Relaxed structures from a DFT study of the etch step *Ga + *OH + HF(g) → *Ga-F + H2O(g) (HF turning OH into H2O) on hydroxylated β-Ga2O3(010), with 5.8 terminal OH and 5.8 bridging OH per nm²

They can include metastable forms, forms that only their symmetry keeps from distorting, and reference structures, such as a clean host or a free molecule. Many lattices were held, and may come from another functional. Learned potentials proposed many of the starting structures, and made any amorphous part.

A slab (1 F, 48 Ga, 31 H and 87 O atoms), relaxed in r2SCAN+rVV10 with the first 64 atoms held:
167
Lattice="11.595 0 0 -2.9132 11.8541 0 0 0 25" pbc="T T F"
H 0.086 2.013 6
H 5.876 2.017 6.003
H 3.481 5.823 6.08
H 9.279 5.826 6.08
H 0.776 6.104 6.14
H 6.575 6.106 6.142
H 3.143 9.469 6.338
H 8.938 9.467 6.337
O 2.661 6.245 6.365
O 8.458 6.245 6.366
O -0.102 5.953 6.536
O 5.697 5.956 6.538
O 2.764 10.25 6.752
O 8.56 10.249 6.75
O -0.211 1.915 6.909
O 5.583 1.913 6.912
H -0.789 7.461 7.335
H 5.008 7.463 7.335
H 4.661 0.448 7.402
H 10.461 0.448 7.402
H -1.98 11.414 7.382
H 3.818 11.414 7.382
H 4.384 3.201 7.571
H 10.173 3.206 7.567
Ga 0.117 4.928 8.009
Ga 5.914 4.929 8.009
Ga 2.827 6.977 7.999
Ga 8.624 6.977 8
O 1.466 0.061 8.066
O 7.263 0.061 8.067
O -1.32 7.886 8.054
O 4.477 7.888 8.054
O 1.3 11.826 8.139
O 7.098 11.827 8.137
O 1.547 3.789 8.156
O 7.344 3.789 8.156
O 4.306 3.982 8.152
O 10.102 3.982 8.155
O 1.374 8.075 8.207
O 7.172 8.075 8.207
Ga 1.709 9.922 8.244
Ga 7.506 9.922 8.243
Ga 1.116 1.959 8.26
Ga 6.912 1.959 8.261
Ga 2.921 4.041 9.534
Ga 8.717 4.042 9.535
Ga 4.236 1.048 9.645
Ga 10.034 1.049 9.644
O 2.686 2.036 9.598
O 8.483 2.036 9.598
O 0.06 5.902 9.586
O 5.857 5.903 9.587
O 2.857 5.961 9.554
O 8.654 5.961 9.555
Ga -0.029 7.827 9.558
Ga 5.768 7.827 9.558
O 0.17 9.835 9.603
O 5.967 9.835 9.604
Ga -1.381 10.825 9.586
Ga 4.416 10.825 9.586
O 2.834 9.941 9.747
O 8.632 9.941 9.747
O 0.026 1.931 9.768
O 5.823 1.93 9.769
O -1.295 7.89 11.046
O 4.503 7.889 11.047
O 7.341 3.847 11.138
O 1.545 3.85 11.138
O 4.151 3.972 11.054
O 9.947 3.97 11.055
Ga -0.038 4.838 11.077
Ga 5.762 4.84 11.077
Ga 2.897 7.002 11.08
Ga 8.694 7.004 11.08
O 1.327 8.014 11.145
O 7.125 8.016 11.148
O 4.274 0.047 11.197
O 10.076 0.048 11.196
Ga 1.327 1.873 11.226
Ga 7.124 1.869 11.229
Ga 1.556 9.991 11.22
Ga 7.35 9.992 11.227
O -1.401 11.817 11.16
O 4.396 11.813 11.166
Ga 2.985 4.041 12.575
Ga 8.781 4.037 12.577
O 0.046 5.904 12.583
O 5.85 5.908 12.581
O 2.815 5.96 12.606
O 8.615 5.958 12.601
Ga -0.128 7.82 12.578
Ga 5.668 7.826 12.58
Ga 4.352 1.061 12.749
Ga 10.152 1.062 12.748
O 2.772 2.059 12.673
O 8.569 2.055 12.673
O 0.097 9.801 12.665
O 5.896 9.801 12.666
Ga -1.476 10.812 12.713
Ga 4.324 10.814 12.729
O 0.171 1.936 12.754
O 5.967 1.928 12.758
O 2.712 9.93 12.76
O 8.508 9.934 12.772
O 4.293 4.004 14.018
O 10.092 4.001 14.019
O 4.385 7.848 14.041
O -1.421 7.856 14.036
Ga 0.082 4.894 14.109
Ga 5.883 4.892 14.103
O 1.645 3.916 14.189
O 7.442 3.91 14.18
Ga 8.596 6.946 14.154
Ga 2.8 6.956 14.158
O 1.236 7.939 14.181
O 7.049 7.951 14.194
O 4.263 0.027 14.277
O 10.066 0.034 14.274
Ga 1.409 1.905 14.276
Ga 7.21 1.898 14.279
Ga 1.449 9.951 14.25
Ga 7.249 9.962 14.276
O -1.431 11.834 14.265
O 4.358 11.827 14.288
Ga 3.216 4 15.542
Ga 9.018 3.992 15.546
O 0.105 5.946 15.648
O 5.909 5.944 15.637
Ga -0.309 7.838 15.555
Ga 5.503 7.843 15.559
O 0.044 9.687 15.628
O 5.838 9.691 15.612
O 0.015 1.966 15.656
O 5.817 1.982 15.661
O 2.779 2.166 15.664
O 8.574 2.166 15.668
O 2.857 5.894 15.709
O 8.653 5.881 15.7
Ga 4.214 1.027 15.845
O 2.739 9.864 15.758
O 8.529 9.947 15.839
Ga -1.406 10.798 15.792
Ga 4.386 10.796 15.837
Ga 10.004 1.019 15.857
H 0.003 2.709 16.287
H 5.758 2.759 16.25
H -0.359 5.444 16.367
H 5.451 5.452 16.363
H 3.396 6.408 16.389
H 9.191 6.404 16.379
H 2.208 10.286 16.477
H 7.987 10.444 16.527
O 4.546 4.047 16.898
O 10.346 4.052 16.904
O -1.41 7.519 17.03
O 4.438 7.507 17.052
H -1.888 8.294 17.345
F -1.172 11.681 17.323
O 1.565 11.84 17.309
O 7.242 11.777 17.283
H 4.052 8.29 17.458
O 4.506 11.512 17.486
H 6.355 11.639 17.666
H 0.697 11.657 17.704
H 6.573 0.035 17.765
H 4.244 4.027 17.811
H 10.039 4.044 17.815

A slab (1 F, 48 Ga, 31 H and 87 O atoms), relaxed in r2SCAN+rVV10 with the first 64 atoms held:
167
Lattice="11.595 0 0 -2.9132 11.8541 0 0 0 25" pbc="T T F"
H 0.086 2.013 6
H 5.876 2.017 6.003
H 3.481 5.823 6.08
H 9.279 5.826 6.08
H 0.776 6.104 6.14
H 6.575 6.106 6.142
H 3.143 9.469 6.338
H 8.938 9.467 6.337
O 2.661 6.245 6.366
O 8.458 6.245 6.366
O -0.102 5.953 6.536
O 5.697 5.956 6.538
O 2.764 10.25 6.752
O 8.56 10.249 6.75
O -0.211 1.915 6.909
O 5.583 1.913 6.912
H -0.789 7.461 7.334
H 5.008 7.463 7.335
H 4.661 0.448 7.402
H 10.461 0.448 7.402
H -1.98 11.414 7.382
H 3.818 11.414 7.382
H 4.384 3.201 7.571
H 10.173 3.206 7.567
Ga 0.117 4.928 8.009
Ga 5.914 4.929 8.009
Ga 2.827 6.977 7.999
Ga 8.624 6.977 8
O 1.466 0.061 8.066
O 7.262 0.062 8.067
O -1.32 7.886 8.054
O 4.476 7.888 8.054
O 1.3 11.826 8.138
O 7.098 11.827 8.137
O 1.547 3.789 8.156
O 7.344 3.789 8.156
O 4.306 3.982 8.152
O 10.102 3.982 8.155
O 1.374 8.075 8.206
O 7.172 8.075 8.206
Ga 1.709 9.922 8.244
Ga 7.506 9.922 8.244
Ga 1.116 1.959 8.26
Ga 6.912 1.959 8.261
Ga 2.921 4.041 9.534
Ga 8.717 4.042 9.535
Ga 4.236 1.048 9.644
Ga 10.034 1.049 9.644
O 2.686 2.036 9.598
O 8.483 2.036 9.598
O 0.06 5.902 9.586
O 5.857 5.903 9.587
O 2.857 5.961 9.554
O 8.654 5.961 9.554
Ga -0.03 7.827 9.558
Ga 5.768 7.827 9.558
O 0.17 9.834 9.603
O 5.967 9.835 9.604
Ga -1.381 10.825 9.586
Ga 4.416 10.825 9.586
O 2.834 9.941 9.747
O 8.632 9.941 9.747
O 0.026 1.931 9.768
O 5.823 1.93 9.769
O -1.293 7.894 11.046
O 4.505 7.885 11.05
O 1.546 3.848 11.139
O 7.343 3.85 11.136
O 4.153 3.973 11.054
O 9.949 3.97 11.054
Ga -0.035 4.838 11.076
Ga 5.763 4.846 11.086
Ga 2.897 7.002 11.08
Ga 8.698 7.005 11.079
O 1.327 8.015 11.146
O 7.125 8.011 11.148
O 4.277 0.049 11.196
O 10.075 0.046 11.195
Ga 1.326 1.87 11.229
Ga 7.123 1.872 11.221
Ga 1.55 9.992 11.22
Ga 7.352 9.988 11.224
O -1.404 11.813 11.165
O 4.395 11.816 11.16
Ga 2.989 4.039 12.575
Ga 8.782 4.045 12.574
O 0.047 5.906 12.58
O 5.846 5.895 12.606
O 2.816 5.958 12.604
O 8.618 5.965 12.603
Ga -0.128 7.826 12.58
Ga 5.672 7.814 12.583
Ga 4.351 1.059 12.749
Ga 10.155 1.059 12.746
O 2.772 2.056 12.671
O 8.571 2.055 12.666
O 0.096 9.81 12.665
O 5.899 9.795 12.663
Ga -1.48 10.816 12.73
Ga 4.326 10.803 12.713
O 0.173 1.929 12.76
O 5.963 1.938 12.754
O 2.706 9.937 12.761
O 8.506 9.932 12.768
O 4.29 3.983 14.024
O 10.092 3.995 14.019
O -1.42 7.86 14.036
O 4.381 7.862 14.036
Ga 0.08 4.895 14.104
Ga 5.875 4.872 14.136
Ga 2.796 6.967 14.148
Ga 7.223 1.894 14.24
O 1.637 3.909 14.186
O 7.452 3.915 14.169
Ga 8.594 6.958 14.155
O 7.032 7.943 14.2
O 1.235 7.951 14.174
O 10.072 0.035 14.277
O 4.279 0.05 14.291
Ga 1.422 1.897 14.282
Ga 1.443 9.968 14.254
Ga 7.243 9.958 14.265
O -1.431 11.83 14.287
O 4.383 11.822 14.258
Ga 3.19 4.016 15.539
Ga 9.004 4.002 15.538
O 0.101 5.953 15.634
Ga 5.485 7.846 15.561
Ga -0.304 7.851 15.554
O 0.049 9.698 15.62
O 5.837 9.702 15.631
O 0.038 1.968 15.683
O 5.884 2.014 15.696
O 2.806 2.177 15.663
O 8.571 2.165 15.662
O 2.841 5.904 15.687
O 5.882 5.932 15.668
O 8.647 5.892 15.702
Ga 10.015 1.033 15.845
O 2.74 9.885 15.776
O 8.538 9.904 15.784
Ga -1.398 10.812 15.844
Ga 4.385 10.813 15.819
Ga 4.256 1.071 15.86
H -0.035 2.757 16.257
H -0.354 5.458 16.361
H 5.404 5.47 16.393
H 3.369 6.404 16.385
H 9.184 6.411 16.383
H 6.422 1.882 16.495
H 2.194 10.328 16.475
H 7.998 10.325 16.5
O 10.339 4.041 16.889
F 4.332 4.158 16.966
O -1.385 7.514 17.036
O 4.399 7.527 17.037
O 1.564 11.848 17.308
O 7.294 11.841 17.311
H -1.791 8.292 17.43
H 3.956 8.305 17.388
O 4.451 11.755 17.368
O -1.192 11.557 17.473
H 0.684 11.715 17.711
H 6.425 11.714 17.727
H 0.93 0.175 17.761
H 10.044 4.041 17.804
H 3.57 11.783 17.774

A slab (1 F, 48 Ga, 31 H and 87 O atoms), relaxed in r2SCAN+rVV10 with the first 64 atoms held:
167
Lattice="11.595 0 0 -2.9132 11.8541 0 0 0 25" pbc="T T F"
H 0.086 2.013 6
H 5.876 2.017 6.003
H 3.481 5.823 6.08
H 9.279 5.826 6.08
H 0.776 6.104 6.14
H 6.575 6.106 6.142
H 3.143 9.469 6.338
H 8.938 9.467 6.337
O 2.661 6.245 6.365
O 8.458 6.245 6.366
O -0.102 5.953 6.536
O 5.697 5.956 6.538
O 2.764 10.25 6.752
O 8.56 10.249 6.75
O -0.211 1.915 6.909
O 5.583 1.913 6.912
H -0.789 7.461 7.335
H 5.008 7.463 7.335
H 4.661 0.448 7.402
H 10.461 0.448 7.402
H -1.98 11.414 7.382
H 3.818 11.414 7.382
H 4.384 3.201 7.571
H 10.173 3.206 7.567
Ga 0.117 4.928 8.009
Ga 5.914 4.929 8.009
Ga 2.827 6.977 7.999
Ga 8.624 6.977 8
O 1.466 0.061 8.066
O 7.263 0.061 8.067
O -1.32 7.886 8.054
O 4.477 7.888 8.054
O 1.3 11.826 8.139
O 7.098 11.827 8.137
O 1.547 3.789 8.156
O 7.344 3.789 8.156
O 4.306 3.982 8.152
O 10.102 3.982 8.155
O 1.374 8.075 8.207
O 7.172 8.075 8.207
Ga 1.709 9.922 8.244
Ga 7.506 9.922 8.243
Ga 1.116 1.959 8.26
Ga 6.912 1.959 8.261
Ga 2.921 4.041 9.534
Ga 8.717 4.042 9.535
Ga 4.236 1.048 9.645
Ga 10.034 1.049 9.644
O 2.686 2.036 9.598
O 8.483 2.036 9.598
O 0.06 5.902 9.586
O 5.857 5.903 9.587
O 2.857 5.961 9.554
O 8.654 5.961 9.555
Ga -0.029 7.827 9.558
Ga 5.768 7.827 9.558
O 0.17 9.835 9.603
O 5.967 9.835 9.604
Ga -1.381 10.825 9.586
Ga 4.416 10.825 9.586
O 2.834 9.941 9.747
O 8.632 9.941 9.747
O 0.026 1.931 9.768
O 5.823 1.93 9.769
O 4.152 3.97 11.049
O -1.293 7.889 11.047
O 4.504 7.887 11.047
O 1.544 3.848 11.136
O 7.342 3.848 11.14
O 9.947 3.97 11.055
Ga -0.038 4.838 11.075
Ga 5.762 4.839 11.077
Ga 2.897 7.002 11.082
Ga 8.696 7.003 11.082
O 1.328 8.015 11.146
O 7.125 8.014 11.146
O 4.277 0.05 11.198
O 10.075 0.049 11.196
Ga 1.327 1.867 11.227
Ga 7.125 1.869 11.228
Ga 1.555 9.993 11.223
Ga 7.352 9.992 11.222
O -1.402 11.812 11.165
O 4.397 11.813 11.165
Ga 2.982 4.039 12.564
Ga 8.781 4.04 12.577
O 0.05 5.905 12.579
O 5.849 5.902 12.585
O 2.817 5.96 12.608
O 8.616 5.959 12.606
Ga -0.124 7.823 12.579
Ga 5.671 7.82 12.578
Ga 10.152 1.062 12.747
O 2.771 2.056 12.673
O 8.571 2.057 12.674
O 0.1 9.803 12.666
O 5.897 9.801 12.664
Ga -1.473 10.814 12.729
Ga 4.325 10.813 12.729
Ga 4.354 1.063 12.751
O 0.172 1.932 12.756
O 5.971 1.929 12.759
O 2.711 9.935 12.763
O 8.51 9.932 12.762
O 4.293 3.995 13.999
O 10.092 4 14.019
O -1.411 7.85 14.04
O 4.386 7.85 14.04
Ga 0.082 4.897 14.103
Ga 5.878 4.885 14.107
O 1.641 3.911 14.179
O 7.443 3.91 14.189
Ga 2.805 6.952 14.164
Ga 8.601 6.954 14.159
O 1.248 7.941 14.185
O 7.042 7.942 14.184
O 4.27 0.039 14.284
O 10.067 0.033 14.275
Ga 1.411 1.895 14.278
Ga 7.215 1.894 14.276
Ga 1.452 9.96 14.258
Ga 7.249 9.958 14.255
O -1.433 11.828 14.286
O 4.364 11.826 14.287
Ga 3.201 3.996 15.511
Ga 9.018 3.997 15.545
O 0.122 5.948 15.637
O 5.914 5.945 15.638
Ga -0.293 7.846 15.557
Ga 5.506 7.853 15.554
O 0.049 9.695 15.616
O 5.848 9.7 15.616
O 0.025 1.973 15.667
O 5.818 1.98 15.664
O 2.784 2.177 15.673
O 8.577 2.166 15.669
O 2.878 5.876 15.711
O 8.66 5.889 15.707
O 2.742 9.885 15.773
O 8.54 9.887 15.773
Ga -1.402 10.802 15.842
Ga 4.392 10.802 15.843
Ga 4.209 1.027 15.861
Ga 10.011 1.022 15.85
H 5.83 2.726 16.283
H -0.036 2.753 16.253
H -0.332 5.454 16.365
H 5.459 5.489 16.375
H 3.406 6.391 16.401
H 9.198 6.405 16.388
H 2.206 10.314 16.488
H 8.003 10.312 16.489
F 4.494 4.045 16.857
O 10.356 4.045 16.893
O -1.363 7.505 17.046
O 4.439 7.502 17.038
O 1.543 11.825 17.31
O 7.33 11.834 17.312
H -1.759 8.284 17.452
H 4.057 8.272 17.471
O -1.221 11.554 17.469
O 4.565 11.551 17.473
H 0.673 11.682 17.728
H 6.456 11.685 17.719
H 0.87 0.116 17.761
H 6.643 0.078 17.776
H 10.065 4.026 17.809

A slab (1 F, 48 Ga, 31 H and 87 O atoms), relaxed in r2SCAN+rVV10 with the first 64 atoms held:
167
Lattice="11.595 0 0 -2.9132 11.8541 0 0 0 25" pbc="T T F"
H 0.086 2.013 6
H 5.876 2.017 6.003
H 3.481 5.823 6.08
H 9.279 5.826 6.08
H 0.776 6.104 6.14
H 6.575 6.106 6.142
H 3.143 9.469 6.338
H 8.938 9.467 6.337
O 2.661 6.245 6.365
O 8.458 6.245 6.366
O -0.102 5.953 6.536
O 5.697 5.956 6.538
O 2.764 10.25 6.752
O 8.56 10.249 6.75
O -0.211 1.915 6.909
O 5.583 1.913 6.912
H -0.789 7.461 7.335
H 5.008 7.463 7.335
H 4.661 0.448 7.402
H 10.461 0.448 7.402
H -1.98 11.414 7.382
H 3.818 11.414 7.382
H 4.384 3.201 7.571
H 10.173 3.206 7.567
Ga 0.117 4.928 8.009
Ga 5.914 4.929 8.009
Ga 2.827 6.977 7.999
Ga 8.624 6.977 8
O 1.466 0.061 8.066
O 7.263 0.061 8.067
O -1.32 7.886 8.054
O 4.477 7.888 8.054
O 1.3 11.826 8.139
O 7.098 11.827 8.137
O 1.547 3.789 8.156
O 7.344 3.789 8.156
O 4.306 3.982 8.152
O 10.102 3.982 8.155
O 1.374 8.075 8.207
O 7.172 8.075 8.207
Ga 1.709 9.922 8.244
Ga 7.506 9.922 8.243
Ga 1.116 1.959 8.26
Ga 6.912 1.959 8.261
Ga 2.921 4.041 9.534
Ga 8.717 4.042 9.535
Ga 4.236 1.048 9.645
Ga 10.034 1.049 9.644
O 2.686 2.036 9.598
O 8.483 2.036 9.598
O 0.06 5.902 9.586
O 5.857 5.903 9.587
O 2.857 5.961 9.554
O 8.654 5.961 9.555
Ga -0.029 7.827 9.558
Ga 5.768 7.827 9.558
O 0.17 9.835 9.603
O 5.967 9.835 9.604
Ga -1.381 10.825 9.586
Ga 4.416 10.825 9.586
O 2.834 9.941 9.747
O 8.632 9.941 9.747
O 0.026 1.931 9.768
O 5.823 1.93 9.769
O -1.295 7.89 11.047
O 4.503 7.889 11.047
O 7.341 3.847 11.138
O 1.545 3.85 11.138
O 4.151 3.972 11.054
O 9.947 3.97 11.055
Ga -0.038 4.838 11.077
Ga 5.762 4.84 11.077
Ga 2.898 7.002 11.081
Ga 8.694 7.004 11.08
O 1.327 8.014 11.145
O 7.125 8.016 11.148
O 4.275 0.047 11.197
O 10.077 0.048 11.196
Ga 1.327 1.873 11.226
Ga 7.124 1.869 11.229
Ga 1.556 9.991 11.22
Ga 7.35 9.992 11.227
O -1.401 11.817 11.16
O 4.396 11.812 11.166
Ga 2.985 4.041 12.575
Ga 8.781 4.037 12.577
O 0.046 5.904 12.583
O 5.85 5.908 12.581
O 2.815 5.96 12.606
O 8.615 5.958 12.601
Ga -0.128 7.821 12.578
Ga 5.669 7.826 12.58
Ga 4.352 1.061 12.749
Ga 10.153 1.063 12.748
O 2.773 2.06 12.673
O 8.569 2.055 12.673
O 0.097 9.801 12.665
O 5.896 9.801 12.666
Ga -1.476 10.812 12.713
Ga 4.324 10.813 12.729
O 0.171 1.936 12.754
O 5.968 1.928 12.758
O 2.712 9.93 12.76
O 8.508 9.934 12.771
O 4.294 4.004 14.018
O 10.093 4 14.019
O 4.386 7.847 14.041
O -1.42 7.857 14.037
Ga 0.083 4.894 14.109
Ga 5.884 4.892 14.103
O 1.645 3.915 14.189
O 7.443 3.91 14.18
Ga 8.597 6.947 14.154
Ga 2.8 6.956 14.159
O 1.236 7.939 14.182
O 7.049 7.95 14.194
O 4.264 0.027 14.277
O 10.066 0.033 14.273
Ga 1.409 1.905 14.276
Ga 7.21 1.897 14.279
Ga 1.45 9.951 14.25
Ga 7.25 9.962 14.275
O -1.43 11.834 14.265
O 4.358 11.826 14.288
Ga 3.216 3.999 15.543
Ga 9.019 3.991 15.546
O 0.106 5.946 15.648
O 5.909 5.944 15.637
Ga -0.308 7.838 15.555
Ga 5.504 7.843 15.559
O 0.045 9.688 15.628
O 5.838 9.691 15.612
O 0.016 1.966 15.656
O 5.818 1.982 15.662
O 2.78 2.166 15.664
O 8.574 2.166 15.668
O 2.858 5.893 15.709
O 8.654 5.881 15.7
Ga 4.215 1.026 15.846
O 2.739 9.864 15.758
O 8.53 9.946 15.838
Ga -1.406 10.798 15.791
Ga 4.387 10.796 15.837
Ga 10.005 1.018 15.857
H 5.757 2.76 16.25
H 0.001 2.71 16.286
H -0.358 5.445 16.368
H 5.451 5.452 16.363
H 3.396 6.408 16.389
H 9.191 6.403 16.379
H 2.209 10.286 16.478
H 7.988 10.443 16.527
O 4.547 4.047 16.898
O 10.347 4.051 16.904
O -1.408 7.519 17.031
O 4.439 7.507 17.053
F -1.172 11.681 17.322
O 1.566 11.841 17.31
O 7.242 11.776 17.283
H -1.882 8.294 17.35
H 4.053 8.29 17.459
O 4.507 11.512 17.485
H 6.355 11.638 17.665
H 0.698 11.657 17.705
H 6.574 0.035 17.765
H 4.245 4.025 17.811
H 10.041 4.037 17.815

A slab (1 F, 48 Ga, 31 H and 87 O atoms), relaxed in r2SCAN+rVV10 with the first 64 atoms held:
167
Lattice="11.595 0 0 -2.9132 11.8541 0 0 0 25" pbc="T T F"
H 0.086 2.013 6
H 5.876 2.017 6.003
H 3.481 5.823 6.08
H 9.279 5.826 6.08
H 0.776 6.104 6.14
H 6.575 6.106 6.142
H 3.143 9.469 6.338
H 8.938 9.467 6.337
O 2.661 6.245 6.365
O 8.458 6.245 6.366
O -0.102 5.953 6.536
O 5.697 5.956 6.538
O 2.764 10.25 6.752
O 8.56 10.249 6.75
O -0.211 1.915 6.909
O 5.583 1.913 6.912
H -0.789 7.461 7.335
H 5.008 7.463 7.335
H 4.661 0.448 7.402
H 10.461 0.448 7.402
H -1.98 11.414 7.382
H 3.818 11.414 7.382
H 4.384 3.201 7.571
H 10.173 3.206 7.567
Ga 0.117 4.928 8.009
Ga 5.914 4.929 8.009
Ga 2.827 6.977 7.999
Ga 8.624 6.977 8
O 1.466 0.061 8.066
O 7.263 0.061 8.067
O -1.32 7.886 8.054
O 4.477 7.888 8.054
O 1.3 11.826 8.139
O 7.098 11.827 8.137
O 1.547 3.789 8.156
O 7.344 3.789 8.156
O 4.306 3.982 8.152
O 10.102 3.982 8.155
O 1.374 8.075 8.207
O 7.172 8.075 8.207
Ga 1.709 9.922 8.244
Ga 7.506 9.922 8.243
Ga 1.116 1.959 8.26
Ga 6.912 1.959 8.261
Ga 2.921 4.041 9.534
Ga 8.717 4.042 9.535
Ga 4.236 1.048 9.645
Ga 10.034 1.049 9.644
O 2.686 2.036 9.598
O 8.483 2.036 9.598
O 0.06 5.902 9.586
O 5.857 5.903 9.587
O 2.857 5.961 9.554
O 8.654 5.961 9.555
Ga -0.029 7.827 9.558
Ga 5.768 7.827 9.558
O 0.17 9.835 9.603
O 5.967 9.835 9.604
Ga -1.381 10.825 9.586
Ga 4.416 10.825 9.586
O 2.834 9.941 9.747
O 8.632 9.941 9.747
O 0.026 1.931 9.768
O 5.823 1.93 9.769
O -1.289 7.9 11.046
O 1.55 3.849 11.132
O 7.335 3.858 11.139
O 4.152 3.978 11.075
O 9.941 3.975 11.061
Ga -0.034 4.829 11.071
Ga 5.757 4.86 11.101
Ga 2.906 6.995 11.084
Ga 8.703 7.014 11.068
O 4.514 7.88 11.055
O 1.333 8.005 11.139
O 7.125 8.011 11.147
O 4.285 0.042 11.193
O 10.066 0.053 11.198
Ga 1.33 1.874 11.22
Ga 7.114 1.88 11.227
Ga 1.558 9.984 11.219
Ga 7.348 9.995 11.223
O -1.396 11.813 11.16
O 4.387 11.823 11.159
Ga 2.996 4.038 12.606
Ga 8.753 4.06 12.573
O 0.035 5.9 12.573
O 5.816 5.884 12.638
O 2.82 5.96 12.611
O 8.598 5.977 12.593
Ga -0.106 7.814 12.571
Ga 5.691 7.817 12.588
Ga 4.354 1.049 12.744
Ga 10.141 1.071 12.747
O 2.779 2.05 12.651
O 8.557 2.072 12.669
O 0.112 9.791 12.658
O 5.907 9.814 12.659
Ga -1.465 10.791 12.708
Ga 4.326 10.805 12.708
O 0.171 1.919 12.75
O 5.946 1.969 12.764
O 2.724 9.909 12.751
O 8.511 9.933 12.757
O 10.035 4.029 14.028
O -1.394 7.843 14.034
O 4.403 7.884 14.036
O 1.582 3.898 14.112
Ga 0.034 4.89 14.097
Ga 8.597 6.995 14.122
Ga 1.444 1.844 14.236
O 7.4 3.936 14.212
O 4.192 4.021 14.174
Ga 5.789 4.875 14.193
Ga 2.833 6.962 14.156
O 1.261 7.934 14.178
O 7.05 7.99 14.18
O 4.384 11.84 14.242
O 4.322 0.009 14.264
O 10.103 0.07 14.296
Ga 7.213 1.916 14.25
Ga 1.469 9.938 14.252
Ga 7.256 9.992 14.261
O -1.403 11.788 14.265
O 2.867 2.116 15.548
O 8.591 2.157 15.634
Ga 2.833 4.027 15.594
Ga 8.971 4.004 15.559
O 0.13 5.937 15.627
Ga -0.28 7.829 15.554
Ga 5.482 7.888 15.568
O 0.072 9.674 15.623
O 5.855 9.738 15.633
O 0.105 2.014 15.661
O 3.003 5.939 15.695
O 5.958 5.983 15.706
O 8.564 5.953 15.715
Ga 4.292 1.037 15.824
O 5.913 2.007 15.765
O 2.771 9.888 15.788
O 8.553 9.906 15.78
Ga -1.372 10.797 15.837
Ga 4.404 10.847 15.809
Ga 10.077 1.1 15.861
H 6.911 5.942 15.958
H 0.391 2.593 16.394
H -0.252 5.425 16.384
H 3.488 6.467 16.414
H 9.158 6.469 16.375
H 6.482 1.672 16.491
H 2.211 10.344 16.473
H 8.02 10.338 16.493
O 10.204 4.103 16.945
O -1.411 7.491 17.007
F 1.797 3.967 17.079
O 4.402 7.611 17.055
O 7.337 0.013 17.317
O 10.261 0.028 17.312
H 3.85 8.375 17.256
O 1.561 11.817 17.284
H -1.801 8.274 17.41
O -1.178 11.534 17.469
H 0.673 11.692 17.676
H 6.484 11.773 17.741
H 0.936 0.125 17.778
H 9.875 4.294 17.828
H 3.579 11.769 17.785
